Relaxed surfaces of NiPbMn2O6 (R-3)

Miller indices refer to the conventional cell with roughly a = 5.0 Å, c = 34.7 Å. A slab's termination, or an adsorbate's site, needn't be the most stable one. Unless it was free, the lattice is the bulk crystal's, which may come from another functional.

A (0001) slab (8 Mn, 4 Ni, 24 O and 4 Pb atoms), relaxed in r2SCAN:
40
Lattice="4.9265 0 0 -2.4632 4.2665 0 0 0 35.422" pbc="T T F"
Pb 0 0 7.206
O -0.901 1.62 8.406
O 1.511 2.676 8.406
O -0.61 4.237 8.406
Mn 2.463 1.422 9.391
Mn 0 2.844 9.543
O 3.16 0.057 10.525
O 0.933 1.501 10.525
O 3.297 2.708 10.525
Ni 0 0 11.401
Ni 2.463 1.422 12.038
O -0.697 1.365 12.915
O 1.63 2.98 12.915
O -0.933 4.188 12.915
Mn 0 2.844 13.897
Mn 0 0 14.048
O 0.607 1.451 15.034
O -1.51 3.015 15.034
O 0.903 4.066 15.034
Pb 2.463 1.422 16.233
Pb 0 2.844 19.189
O 1.56 0.2 20.388
O 3.973 1.251 20.388
O 1.856 2.815 20.388
Mn 0 0 21.374
Mn 2.463 1.422 21.525
O 3.396 0.079 22.507
O 0.834 1.286 22.507
O 3.16 2.901 22.507
Ni 0 2.844 23.384
Ni 0 0 24.021
O -0.834 1.558 24.897
O 1.531 2.765 24.897
O -0.697 4.209 24.897
Mn 2.463 1.422 25.879
Mn 0 2.844 26.031
O 3.073 0.029 27.016
O 0.952 1.591 27.016
O 3.365 2.647 27.016
Pb 0 0 28.216
